Relaxed point defects in Sm3NS3 (Pnma)

Each is one defect in a periodic cell, named by the atoms that it adds and removes. Nearby atoms may have rearranged, and its site needn't be the most stable one. Unless it was free, the lattice is the bulk crystal's, which may come from another functional.

One interstitial Al atom (AlN12S36Sm36, charge +3), loosely relaxed in r2SCAN:
85
Lattice="0 -11.8281 0 -12.1643 0 0 0 0 -13.0389" pbc="T T T"
S -1.582 -10.982 -12.919
S -1.633 -6.887 -12.948
S -1.586 -2.797 -12.92
Al -0.476 -0.976 -12.349
S -4.989 -10.822 -11.717
S -4.983 -6.892 -11.673
S -4.987 -2.957 -11.719
Sm -6.968 -8.839 -11.333
Sm -2.646 -8.833 -11.251
Sm -6.966 -4.943 -11.333
Sm -6.975 -0.978 -11.346
Sm -2.649 -4.945 -11.247
Sm -11.635 -6.889 -11.114
Sm -3.079 -0.975 -11.058
Sm -11.47 -10.582 -10.909
Sm -11.47 -3.201 -10.911
S -8.761 -10.834 -10.504
S -8.85 -6.889 -10.515
S -8.761 -2.947 -10.504
N -0.419 -0.979 -10.534
N -0.532 -8.811 -10.348
N -0.534 -4.971 -10.348
S -2.76 -10.86 -9.068
N -6.559 -8.855 -9.134
S -2.793 -6.893 -9.095
N -6.56 -4.931 -9.133
S -2.756 -2.919 -9.066
N -6.518 -0.977 -9.144
Sm -5.543 -10.812 -8.361
Sm -5.522 -6.892 -8.393
Sm -5.546 -2.969 -8.365
Sm -8.687 -8.836 -8.29
Sm -8.688 -4.943 -8.287
Sm -8.662 -0.977 -8.31
Sm -0.87 -0.972 -8.279
Sm -0.992 -8.819 -8.127
Sm -0.994 -4.969 -8.128
S -11.117 -10.796 -7.975
S -11.125 -2.984 -7.977
S -11.127 -6.893 -7.86
S -7.779 -10.826 -6.593
S -7.727 -6.891 -6.586
S -7.776 -2.953 -6.593
S -4.379 -8.853 -6.434
S -4.382 -4.93 -6.433
S -4.425 -0.98 -6.423
S -0.972 -0.976 -5.247
S -1.036 -8.856 -5.145
S -1.039 -4.921 -5.147
Sm -11.141 -10.771 -4.929
Sm -11.139 -3.01 -4.931
Sm -11.209 -6.886 -4.839
Sm -3.461 -10.833 -4.728
Sm -3.419 -6.894 -4.697
Sm -3.461 -2.95 -4.725
Sm -6.603 -8.842 -4.618
Sm -6.606 -4.942 -4.618
Sm -6.636 -0.979 -4.643
S -9.36 -8.832 -3.955
S -9.359 -4.945 -3.956
S -9.408 -0.976 -3.98
N -5.605 -10.833 -3.906
N -5.552 -6.89 -3.875
N -5.605 -2.95 -3.905
N -11.639 -10.809 -2.745
N -11.639 -2.971 -2.748
N -11.65 -6.891 -2.638
S -3.315 -8.899 -2.469
S -3.313 -4.886 -2.469
S -3.339 -0.977 -2.54
Sm -0.55 -0.977 -2.366
Sm -0.526 -8.851 -1.986
Sm -0.523 -4.932 -1.99
Sm -9.521 -10.794 -1.837
Sm -9.522 -2.99 -1.837
Sm -5.239 -10.829 -1.722
Sm -9.518 -6.89 -1.741
Sm -5.167 -6.891 -1.676
Sm -5.239 -2.952 -1.722
S -7.169 -8.849 -1.333
S -7.167 -4.934 -1.333
S -7.23 -0.979 -1.324
S -10.57 -8.888 -0.072
S -10.572 -4.893 -0.073
S -10.607 -0.977 -0.128

One interstitial Al atom (AlN12S36Sm36, charge +1), loosely relaxed in r2SCAN:
85
Lattice="0 -11.8281 0 -12.1643 0 0 0 0 -13.0389" pbc="T T T"
S -1.695 -6.897 -12.962
S -1.705 -10.894 -12.919
S -1.703 -2.918 -12.922
S -5.069 -6.904 -11.652
S -4.987 -3.014 -11.651
S -4.983 -10.793 -11.648
Sm -7.032 -8.876 -11.339
Sm -7.035 -4.944 -11.338
Sm -6.82 -0.993 -11.312
Sm -3.008 -0.99 -11.331
Sm -11.812 -10.556 -11.186
Sm -2.771 -8.819 -11.249
Sm -2.777 -4.982 -11.244
Sm -11.806 -3.25 -11.196
Sm -11.67 -6.901 -11.091
Al -10.028 -0.988 -11.027
S -8.924 -10.919 -10.552
S -8.921 -2.883 -10.561
N -0.626 -8.767 -10.35
S -8.89 -6.908 -10.44
N -0.624 -5.037 -10.35
N -11.684 -0.994 -10.245
S -2.594 -11.005 -9.183
N -6.623 -8.929 -9.153
N -6.626 -4.885 -9.152
S -2.598 -2.807 -9.172
N -6.551 -0.99 -9.103
S -2.874 -6.9 -9.037
Sm -5.48 -10.83 -8.398
Sm -5.604 -6.905 -8.442
Sm -5.481 -2.979 -8.402
Sm -8.756 -8.858 -8.262
Sm -8.76 -4.953 -8.261
Sm -0.587 -0.992 -8.278
Sm -1.027 -8.861 -8.136
Sm -1.014 -4.953 -8.138
Sm -8.621 -0.986 -8.142
S -11.182 -6.909 -7.852
S -11.054 -10.682 -7.755
S -11.047 -3.118 -7.742
S -7.657 -10.826 -6.582
S -7.75 -6.902 -6.585
S -7.654 -2.984 -6.582
S -4.398 -8.885 -6.463
S -4.404 -4.923 -6.461
S -4.439 -0.991 -6.414
S -1.072 -0.991 -5.209
S -1.107 -8.863 -5.096
S -1.107 -4.941 -5.1
Sm -11.299 -10.846 -4.814
Sm -11.277 -6.897 -4.821
Sm -11.298 -2.961 -4.813
Sm -3.452 -10.853 -4.715
Sm -3.444 -6.902 -4.713
Sm -3.453 -2.957 -4.717
Sm -6.631 -8.874 -4.61
Sm -6.626 -4.937 -4.604
Sm -6.624 -0.992 -4.601
S -9.417 -8.874 -3.988
S -9.413 -4.931 -3.99
S -9.411 -0.991 -3.993
N -5.603 -10.84 -3.878
N -5.588 -6.908 -3.885
N -5.601 -2.966 -3.876
N -11.685 -10.849 -2.6
N -11.678 -6.909 -2.614
N -11.685 -2.958 -2.597
S -3.355 -8.882 -2.508
S -3.352 -4.926 -2.514
S -3.352 -0.99 -2.52
Sm -0.586 -8.867 -1.896
Sm -0.583 -4.948 -1.907
Sm -0.603 -0.991 -1.94
Sm -9.521 -10.81 -1.848
Sm -9.54 -6.902 -1.794
Sm -9.519 -3.006 -1.847
Sm -5.225 -10.836 -1.7
Sm -5.202 -6.901 -1.687
Sm -5.22 -2.977 -1.696
S -7.195 -8.872 -1.348
S -7.191 -4.939 -1.347
S -7.178 -0.994 -1.305
S -10.538 -0.992 -0.153
S -10.546 -4.938 -0.051
S -10.543 -8.87 -0.047

One interstitial Al atom (AlN12S36Sm36, charge +2, atomic moments summing to 0.5 μB), loosely relaxed in r2SCAN:
85
Lattice="0 -11.8281 0 -12.1643 0 0 0 0 -13.0389" pbc="T T T"
S -1.697 -6.902 -12.953
S -1.712 -10.884 -12.916
S -1.715 -2.925 -12.919
S -4.993 -10.802 -11.65
S -4.994 -3.007 -11.65
S -5.086 -6.904 -11.648
Sm -7.045 -8.867 -11.336
Sm -7.049 -4.948 -11.336
Sm -6.81 -0.993 -11.305
Sm -2.968 -0.989 -11.33
Sm -11.811 -10.546 -11.194
Sm -2.77 -8.819 -11.247
Sm -2.772 -4.986 -11.245
Sm -11.812 -3.26 -11.2
Sm -11.667 -6.903 -11.091
Al -10.074 -0.989 -11.034
S -8.917 -2.843 -10.554
S -8.918 -10.963 -10.547
N -0.629 -8.765 -10.353
S -8.885 -6.906 -10.433
N -0.627 -5.042 -10.353
N -11.746 -0.99 -10.281
S -2.595 -11.004 -9.176
N -6.633 -8.933 -9.153
N -6.635 -4.88 -9.153
S -2.6 -2.809 -9.17
N -6.544 -0.99 -9.095
S -2.868 -6.903 -9.038
Sm -5.47 -10.829 -8.398
Sm -5.607 -6.905 -8.446
Sm -5.474 -2.98 -8.398
Sm -0.591 -0.994 -8.272
Sm -8.757 -8.853 -8.233
Sm -8.757 -4.956 -8.232
Sm -1.017 -8.865 -8.134
Sm -1.012 -4.948 -8.137
Sm -8.606 -0.991 -8.115
S -11.181 -6.907 -7.855
S -11.047 -10.692 -7.763
S -11.043 -3.117 -7.76
S -7.652 -10.821 -6.581
S -7.743 -6.904 -6.585
S -7.651 -2.989 -6.579
S -4.403 -8.88 -6.463
S -4.406 -4.928 -6.463
S -4.442 -0.991 -6.411
S -1.07 -0.989 -5.21
S -1.107 -8.863 -5.105
S -1.108 -4.94 -5.106
Sm -11.301 -10.842 -4.817
Sm -11.283 -6.899 -4.824
Sm -11.3 -2.964 -4.817
Sm -3.451 -10.851 -4.725
Sm -3.444 -6.902 -4.717
Sm -3.452 -2.957 -4.725
Sm -6.623 -8.873 -4.602
Sm -6.621 -4.938 -4.599
Sm -6.618 -0.991 -4.588
S -9.415 -8.871 -3.99
S -9.412 -4.935 -3.99
S -9.413 -0.991 -3.999
N -5.6 -10.839 -3.878
N -5.586 -6.905 -3.884
N -5.599 -2.968 -3.877
N -11.683 -10.848 -2.603
N -11.679 -6.906 -2.617
N -11.684 -2.959 -2.602
S -3.352 -8.883 -2.511
S -3.348 -4.925 -2.513
S -3.351 -0.99 -2.525
Sm -0.58 -8.866 -1.912
Sm -0.576 -4.945 -1.914
Sm -0.599 -0.991 -1.949
Sm -9.517 -10.81 -1.847
Sm -9.542 -6.902 -1.79
Sm -9.516 -3.003 -1.847
Sm -5.219 -10.839 -1.701
Sm -5.194 -6.901 -1.691
Sm -5.215 -2.973 -1.7
S -7.188 -8.87 -1.343
S -7.188 -4.938 -1.342
S -7.177 -0.994 -1.294
S -10.545 -0.992 -0.165
S -10.543 -8.873 -0.051
S -10.541 -4.935 -0.051

One interstitial Al atom (AlN12S36Sm36, charge +3), loosely relaxed in HSE06:
85
Lattice="0 -11.8281 0 -12.1643 0 0 0 0 -13.0389" pbc="T T T"
S -1.575 -10.974 -12.892
S -1.619 -6.89 -12.92
S -1.577 -2.808 -12.893
Al -0.462 -0.977 -12.337
S -4.983 -10.829 -11.701
S -4.968 -6.889 -11.662
S -4.985 -2.951 -11.703
Sm -6.926 -8.834 -11.307
Sm -6.927 -4.946 -11.306
Sm -6.95 -0.975 -11.323
Sm -2.604 -8.83 -11.225
Sm -2.607 -4.951 -11.225
Sm -11.621 -6.891 -11.115
Sm -3.054 -0.977 -11.046
Sm -11.46 -10.574 -10.904
Sm -11.463 -3.21 -10.901
S -8.744 -10.823 -10.5
S -8.826 -6.89 -10.516
S -8.744 -2.956 -10.502
N -0.392 -0.979 -10.527
N -0.507 -8.807 -10.347
N -0.509 -4.98 -10.349
S -2.733 -10.865 -9.054
N -6.539 -8.853 -9.13
S -2.77 -6.893 -9.075
N -6.539 -4.927 -9.13
S -2.735 -2.92 -9.056
N -6.509 -0.976 -9.142
Sm -5.535 -10.813 -8.37
Sm -5.516 -6.889 -8.396
Sm -5.536 -2.964 -8.37
Sm -8.641 -8.836 -8.297
Sm -8.64 -4.943 -8.295
Sm -8.624 -0.976 -8.317
Sm -0.825 -0.983 -8.302
Sm -0.937 -8.816 -8.145
Sm -0.938 -4.968 -8.148
S -11.107 -10.794 -7.983
S -11.105 -2.994 -7.982
S -11.112 -6.892 -7.864
S -7.75 -10.83 -6.617
S -7.706 -6.89 -6.607
S -7.749 -2.95 -6.616
S -4.416 -8.855 -6.411
S -4.417 -4.928 -6.41
S -4.452 -0.978 -6.403
S -0.977 -0.974 -5.24
S -1.046 -8.857 -5.149
S -1.043 -4.922 -5.149
Sm -11.189 -10.776 -4.908
Sm -11.187 -2.998 -4.91
Sm -11.248 -6.892 -4.824
Sm -3.509 -10.835 -4.72
Sm -3.471 -6.893 -4.694
Sm -3.508 -2.948 -4.72
Sm -6.617 -8.845 -4.614
Sm -6.619 -4.941 -4.611
Sm -6.642 -0.98 -4.628
S -9.384 -8.838 -3.965
S -9.387 -4.941 -3.967
S -9.425 -0.974 -3.993
N -5.625 -10.831 -3.905
N -5.578 -6.891 -3.881
N -5.623 -2.953 -3.905
N -11.659 -10.806 -2.745
N -11.658 -2.972 -2.747
N -11.671 -6.888 -2.643
S -3.35 -0.978 -2.552
S -3.338 -8.895 -2.48
S -3.336 -4.89 -2.481
Sm -0.556 -0.977 -2.373
Sm -0.538 -8.846 -2.001
Sm -0.537 -4.933 -2
Sm -9.559 -10.793 -1.857
Sm -9.558 -2.986 -1.858
Sm -9.56 -6.89 -1.758
Sm -5.271 -10.836 -1.742
Sm -5.212 -6.89 -1.703
Sm -5.271 -2.947 -1.742
S -7.176 -8.855 -1.34
S -7.178 -4.928 -1.339
S -7.234 -0.978 -1.327
S -10.603 -0.978 -0.155
S -10.594 -8.888 -0.101
S -10.594 -4.892 -0.1

One interstitial Al atom (AlN12S36Sm36, charge +2, atomic moments summing to 0.5 μB), loosely relaxed in HSE06:
85
Lattice="0 -11.8281 0 -12.1643 0 0 0 0 -13.0389" pbc="T T T"
S -1.572 -10.979 -12.905
S -1.616 -6.892 -12.937
S -1.572 -2.803 -12.905
Al -0.466 -0.977 -12.342
S -4.971 -10.821 -11.687
S -4.96 -6.888 -11.652
S -4.969 -2.955 -11.69
Sm -6.919 -8.839 -11.308
Sm -6.919 -4.943 -11.308
Sm -6.927 -0.978 -11.322
Sm -2.616 -8.828 -11.209
Sm -2.617 -4.952 -11.21
Sm -11.625 -6.891 -11.123
Sm -3.064 -0.975 -11.04
Sm -11.463 -10.576 -10.904
Sm -11.465 -3.206 -10.904
S -8.752 -10.826 -10.5
S -8.832 -6.888 -10.512
S -8.752 -2.952 -10.502
N -0.393 -0.978 -10.526
N -0.506 -8.806 -10.348
N -0.506 -4.979 -10.349
N -6.545 -8.854 -9.13
S -2.771 -6.894 -9.064
N -6.544 -4.925 -9.129
N -6.508 -0.977 -9.141
S -2.739 -10.868 -9.045
S -2.737 -2.92 -9.049
Sm -5.537 -10.812 -8.376
Sm -5.519 -6.89 -8.406
Sm -5.536 -2.965 -8.374
Sm -8.651 -8.835 -8.309
Sm -8.649 -4.941 -8.308
Sm -8.63 -0.975 -8.337
Sm -0.836 -0.982 -8.301
Sm -0.941 -4.969 -8.152
Sm -0.941 -8.822 -8.15
S -11.107 -10.795 -7.984
S -11.105 -2.99 -7.984
S -11.109 -6.892 -7.852
S -7.744 -10.831 -6.612
S -7.697 -6.889 -6.602
S -7.744 -2.948 -6.611
S -4.426 -8.856 -6.41
S -4.425 -4.93 -6.41
S -4.455 -0.978 -6.402
S -0.974 -0.974 -5.234
S -1.05 -8.853 -5.149
S -1.043 -4.925 -5.149
Sm -11.191 -10.772 -4.913
Sm -11.186 -2.999 -4.913
Sm -11.251 -6.892 -4.831
Sm -3.507 -10.833 -4.719
Sm -3.469 -6.894 -4.694
Sm -3.505 -2.952 -4.719
Sm -6.62 -8.844 -4.61
Sm -6.621 -4.942 -4.61
Sm -6.645 -0.98 -4.627
S -9.388 -8.837 -3.969
S -9.39 -4.941 -3.969
S -9.429 -0.971 -3.99
N -5.62 -10.832 -3.9
N -5.574 -6.892 -3.874
N -5.619 -2.952 -3.901
N -11.657 -10.804 -2.747
N -11.654 -2.976 -2.746
N -11.665 -6.887 -2.646
S -3.342 -0.978 -2.557
S -3.336 -8.897 -2.487
S -3.337 -4.889 -2.489
Sm -0.55 -0.977 -2.375
Sm -0.537 -8.841 -1.995
Sm -0.541 -4.938 -1.992
Sm -9.558 -10.789 -1.86
Sm -9.555 -2.987 -1.859
Sm -9.558 -6.894 -1.762
Sm -5.266 -10.836 -1.734
Sm -5.205 -6.893 -1.694
Sm -5.266 -2.946 -1.735
S -7.174 -8.856 -1.348
S -7.176 -4.931 -1.349
S -7.235 -0.977 -1.334
S -10.603 -0.975 -0.153
S -10.594 -8.892 -0.097
S -10.593 -4.889 -0.099

One interstitial Al atom (AlN12S36Sm36, charge +1), loosely relaxed in HSE06:
85
Lattice="0 -11.8281 0 -12.1643 0 0 0 0 -13.0389" pbc="T T T"
S -1.691 -10.883 -12.904
S -1.669 -6.902 -12.947
S -1.69 -2.923 -12.901
S -4.959 -10.793 -11.627
S -5.042 -6.906 -11.632
S -4.958 -3.015 -11.628
Sm -6.982 -8.873 -11.306
Sm -6.983 -4.946 -11.307
Sm -6.797 -0.995 -11.29
Sm -3.013 -0.986 -11.324
Sm -11.795 -10.552 -11.195
Sm -2.742 -8.819 -11.239
Sm -2.744 -4.985 -11.236
Sm -11.79 -3.253 -11.201
Sm -11.668 -6.902 -11.09
Al -10.006 -0.989 -11.033
S -8.899 -10.914 -10.558
S -8.894 -2.888 -10.569
N -0.603 -8.773 -10.361
S -8.87 -6.907 -10.444
N -0.6 -5.033 -10.36
N -11.654 -0.991 -10.272
S -2.572 -11.006 -9.181
S -2.575 -2.806 -9.173
N -6.608 -8.928 -9.141
N -6.608 -4.884 -9.142
N -6.535 -0.99 -9.098
S -2.853 -6.904 -9.021
Sm -5.481 -10.829 -8.394
Sm -5.594 -6.906 -8.443
Sm -5.482 -2.979 -8.392
Sm -8.72 -8.852 -8.274
Sm -8.718 -4.957 -8.274
Sm -0.538 -0.993 -8.321
Sm -0.981 -8.862 -8.167
Sm -0.977 -4.955 -8.169
Sm -8.573 -0.987 -8.161
S -11.18 -6.906 -7.858
S -11.045 -10.682 -7.754
S -11.042 -3.126 -7.748
S -7.644 -10.827 -6.596
S -7.732 -6.902 -6.605
S -7.646 -2.981 -6.597
S -4.434 -8.884 -6.437
S -4.434 -4.928 -6.434
S -4.46 -0.989 -6.382
S -1.075 -0.984 -5.185
S -1.128 -8.864 -5.094
S -1.123 -4.944 -5.092
Sm -11.337 -10.827 -4.802
Sm -11.325 -6.908 -4.798
Sm -11.338 -2.968 -4.8
Sm -3.498 -10.845 -4.706
Sm -3.493 -6.909 -4.705
Sm -3.496 -2.963 -4.707
Sm -6.635 -8.876 -4.606
Sm -6.638 -4.935 -4.606
Sm -6.637 -0.992 -4.594
S -9.433 -8.867 -3.994
S -9.439 -4.943 -3.991
S -9.441 -0.986 -3.996
N -5.621 -10.843 -3.874
N -5.61 -6.905 -3.889
N -5.62 -2.967 -3.876
N -11.702 -10.854 -2.606
N -11.701 -6.903 -2.612
N -11.701 -2.954 -2.601
S -3.371 -8.88 -2.501
S -3.376 -4.93 -2.508
S -3.364 -0.99 -2.519
Sm -9.562 -10.796 -1.865
Sm -0.588 -8.867 -1.908
Sm -0.593 -4.942 -1.906
Sm -9.558 -3.009 -1.863
Sm -0.605 -0.991 -1.919
Sm -9.591 -6.912 -1.797
Sm -5.252 -10.834 -1.717
Sm -5.241 -6.909 -1.713
Sm -5.257 -2.974 -1.716
S -7.202 -8.875 -1.357
S -7.202 -4.942 -1.359
S -7.177 -0.987 -1.321
S -10.517 -0.987 -0.173
S -10.575 -8.874 -0.067
S -10.568 -4.935 -0.074

One interstitial Zn atom (N12S36Sm36Zn, charge +2), loosely relaxed in r2SCAN:
85
Lattice="0 -11.8281 0 -12.1643 0 0 0 0 -13.0389" pbc="T T T"
S -1.64 -10.914 -12.944
S -1.647 -6.899 -12.947
S -1.643 -2.886 -12.945
Zn -0.462 -0.987 -12.46
S -5.003 -10.844 -11.689
S -4.992 -6.9 -11.68
S -5.006 -2.954 -11.69
Sm -6.973 -8.85 -11.339
Sm -2.646 -8.854 -11.253
Sm -6.973 -4.951 -11.339
Sm -2.649 -4.944 -11.253
Sm -6.988 -0.984 -11.349
Sm -11.636 -6.899 -11.125
Sm -2.956 -0.987 -11.108
Sm -11.535 -10.657 -10.944
Sm -11.537 -3.145 -10.944
S -8.794 -10.833 -10.502
S -8.854 -6.9 -10.52
S -8.793 -2.964 -10.502
N -0.47 -0.988 -10.473
N -0.528 -8.826 -10.356
N -0.53 -4.977 -10.356
S -2.768 -10.863 -9.053
N -6.572 -8.867 -9.142
S -2.789 -6.901 -9.075
N -6.572 -4.932 -9.142
S -2.769 -2.941 -9.053
N -6.557 -0.985 -9.147
Sm -5.551 -10.829 -8.391
Sm -5.536 -6.899 -8.416
Sm -5.55 -2.968 -8.393
Sm -8.703 -8.844 -8.296
Sm -8.703 -4.955 -8.296
Sm -8.69 -0.984 -8.308
Sm -0.874 -0.989 -8.265
Sm -0.976 -8.841 -8.146
Sm -0.975 -4.964 -8.145
S -11.115 -10.808 -7.961
S -11.113 -2.996 -7.962
S -11.124 -6.903 -7.86
S -7.771 -10.834 -6.599
S -7.72 -6.9 -6.595
S -7.77 -2.964 -6.599
S -4.415 -8.861 -6.435
S -4.416 -4.939 -6.437
S -4.439 -0.987 -6.428
S -1.05 -8.873 -5.158
S -1.051 -4.922 -5.159
S -1.001 -0.986 -5.227
Sm -11.169 -10.805 -4.922
Sm -11.169 -2.995 -4.924
Sm -11.242 -6.895 -4.834
Sm -3.464 -10.841 -4.743
Sm -3.431 -6.899 -4.714
Sm -3.465 -2.962 -4.743
Sm -6.618 -8.858 -4.612
Sm -6.616 -4.945 -4.61
Sm -6.635 -0.987 -4.621
S -9.382 -8.844 -3.974
S -9.38 -4.953 -3.976
S -9.406 -0.987 -3.994
N -5.599 -10.841 -3.9
N -5.567 -6.901 -3.884
N -5.599 -2.959 -3.9
N -11.645 -10.813 -2.737
N -11.646 -2.986 -2.739
N -11.665 -6.9 -2.633
S -3.329 -0.987 -2.562
S -3.326 -8.89 -2.505
S -3.323 -4.91 -2.505
Sm -0.538 -0.986 -2.33
Sm -0.541 -8.867 -1.961
Sm -0.538 -4.933 -1.961
Sm -9.521 -10.818 -1.834
Sm -9.524 -2.987 -1.834
Sm -5.216 -10.846 -1.714
Sm -9.534 -6.898 -1.749
Sm -5.182 -6.897 -1.686
Sm -5.214 -2.957 -1.714
S -7.166 -8.871 -1.341
S -7.167 -4.928 -1.34
S -7.196 -0.99 -1.344
S -10.559 -8.9 -0.081
S -10.559 -4.901 -0.078
S -10.509 -0.988 -0.142

One interstitial Zn atom (N12S36Sm36Zn), loosely relaxed in r2SCAN:
85
Lattice="0 -11.8281 0 -12.1643 0 0 0 0 -13.0389" pbc="T T T"
S -1.586 -10.842 -12.942
S -1.586 -6.898 -12.942
S -1.592 -2.958 -12.92
Zn -8.873 -2.955 -12.526
S -5 -10.844 -11.702
S -5 -6.895 -11.699
S -4.95 -2.957 -11.705
Sm -6.981 -8.867 -11.357
Sm -2.597 -8.87 -11.272
Sm -6.937 -4.912 -11.344
Sm -2.632 -4.949 -11.272
Sm -6.936 -1.004 -11.343
Sm -2.63 -0.968 -11.274
Sm -11.59 -10.841 -11.106
Sm -11.59 -6.899 -11.107
Sm -11.701 -2.956 -11.008
S -8.81 -10.856 -10.497
S -8.813 -6.882 -10.496
N -0.46 -8.871 -10.4
N -0.507 -4.959 -10.381
N -0.508 -0.955 -10.38
S -8.936 -2.957 -10.24
N -6.551 -8.871 -9.169
S -2.752 -10.817 -9.072
S -2.751 -6.925 -9.07
N -6.558 -4.915 -9.148
S -2.743 -2.959 -9.081
N -6.558 -0.996 -9.148
Sm -5.507 -10.834 -8.44
Sm -5.507 -6.903 -8.445
Sm -5.513 -2.955 -8.403
Sm -8.69 -8.868 -8.312
Sm -0.884 -8.871 -8.209
Sm -8.678 -4.959 -8.23
Sm -0.944 -4.952 -8.189
Sm -8.679 -0.955 -8.231
Sm -0.947 -0.966 -8.188
S -11.079 -10.847 -7.871
S -11.079 -6.898 -7.869
S -11.177 -2.958 -7.848
S -7.67 -10.809 -6.611
S -7.666 -6.931 -6.61
S -7.685 -2.958 -6.597
S -4.401 -8.869 -6.447
S -4.412 -4.926 -6.431
S -4.409 -0.989 -6.432
S -1.074 -8.869 -5.16
S -1.096 -4.95 -5.155
S -1.094 -0.96 -5.155
Sm -11.343 -2.955 -4.893
Sm -11.277 -10.827 -4.823
Sm -11.279 -6.909 -4.823
Sm -3.416 -10.84 -4.745
Sm -3.415 -6.901 -4.741
Sm -3.464 -2.956 -4.693
Sm -6.599 -8.872 -4.622
Sm -6.602 -4.961 -4.599
Sm -6.602 -0.954 -4.603
S -9.421 -4.942 -4.144
S -9.42 -0.971 -4.144
S -9.399 -8.868 -3.996
N -5.533 -10.814 -3.916
N -5.534 -6.928 -3.914
N -5.606 -2.957 -3.895
N -11.691 -2.956 -2.685
N -11.648 -10.863 -2.619
N -11.646 -6.879 -2.617
S -3.276 -8.872 -2.521
S -3.324 -4.895 -2.491
S -3.325 -1.019 -2.49
Sm -9.419 -2.959 -2.131
Sm -0.506 -8.872 -1.892
Sm -0.528 -4.904 -1.902
Sm -0.529 -1.012 -1.901
Sm -9.5 -10.847 -1.797
Sm -9.501 -6.897 -1.794
Sm -5.157 -10.833 -1.719
Sm -5.157 -6.907 -1.717
Sm -5.29 -2.957 -1.689
S -7.162 -5.036 -1.548
S -7.162 -0.878 -1.548
S -7.134 -8.872 -1.367
S -10.473 -8.872 -0.086
S -10.45 -4.853 -0.081
S -10.45 -1.061 -0.081

One interstitial Zn atom (N12S36Sm36Zn, charge +1, atomic moments summing to 0.6 μB), relaxed in r2SCAN:
85
Lattice="0 -11.8281 0 -12.1643 0 0 0 0 -13.0389" pbc="T T T"
S -1.569 -10.846 -12.947
S -1.569 -6.895 -12.948
S -1.595 -2.958 -12.923
Zn -9.103 -2.956 -12.516
S -4.984 -10.834 -11.701
S -4.985 -6.905 -11.7
S -4.983 -2.957 -11.699
Sm -6.981 -8.869 -11.354
Sm -2.591 -8.87 -11.279
Sm -2.631 -4.957 -11.28
Sm -6.906 -4.945 -11.321
Sm -6.905 -0.969 -11.32
Sm -2.631 -0.96 -11.281
Sm -11.593 -10.833 -11.092
Sm -11.594 -6.909 -11.093
Sm -11.742 -2.957 -10.965
S -8.812 -10.864 -10.497
S -8.814 -6.874 -10.497
N -0.457 -8.872 -10.392
N -0.517 -4.971 -10.375
N -0.517 -0.944 -10.375
S -8.883 -2.955 -10.309
N -6.555 -8.87 -9.165
S -2.753 -10.812 -9.074
S -2.754 -6.931 -9.073
N -6.553 -4.928 -9.138
S -2.737 -2.959 -9.092
N -6.553 -0.983 -9.137
Sm -5.501 -10.822 -8.422
Sm -5.501 -6.915 -8.424
Sm -5.504 -2.955 -8.41
Sm -8.694 -8.868 -8.305
Sm -0.891 -8.871 -8.201
Sm -8.677 -4.974 -8.222
Sm -0.959 -4.965 -8.185
Sm -0.961 -0.954 -8.185
Sm -8.679 -0.937 -8.223
S -11.08 -10.847 -7.865
S -11.079 -6.898 -7.864
S -11.157 -2.959 -7.898
S -7.674 -10.807 -6.604
S -7.672 -6.932 -6.604
S -7.687 -2.956 -6.619
S -4.407 -8.87 -6.433
S -4.401 -4.929 -6.435
S -4.399 -0.986 -6.435
S -1.094 -4.953 -5.158
S -1.094 -0.957 -5.158
S -1.073 -8.869 -5.144
Sm -11.358 -2.955 -4.945
Sm -11.278 -10.824 -4.825
Sm -11.278 -6.912 -4.825
Sm -3.421 -10.834 -4.729
Sm -3.422 -6.908 -4.728
Sm -3.45 -2.958 -4.71
Sm -6.599 -8.872 -4.606
Sm -6.591 -4.952 -4.617
Sm -6.591 -0.963 -4.619
S -9.41 -4.939 -4.165
S -9.41 -0.973 -4.164
S -9.399 -8.869 -3.986
N -5.551 -10.83 -3.899
N -5.551 -6.912 -3.897
N -5.595 -2.957 -3.899
N -11.675 -2.956 -2.724
N -11.632 -10.872 -2.611
N -11.632 -6.868 -2.61
S -3.286 -8.871 -2.504
S -3.315 -4.912 -2.502
S -3.317 -1.003 -2.502
Sm -9.438 -2.958 -2.196
Sm -0.502 -8.871 -1.893
Sm -0.532 -4.899 -1.927
Sm -0.533 -1.014 -1.926
Sm -9.487 -10.843 -1.803
Sm -9.487 -6.9 -1.803
Sm -5.162 -10.835 -1.706
Sm -5.162 -6.906 -1.704
Sm -5.228 -2.958 -1.703
S -7.163 -4.979 -1.468
S -7.163 -0.936 -1.466
S -7.134 -8.871 -1.375
S -10.462 -8.871 -0.09
S -10.448 -4.825 -0.095
S -10.448 -1.089 -0.095
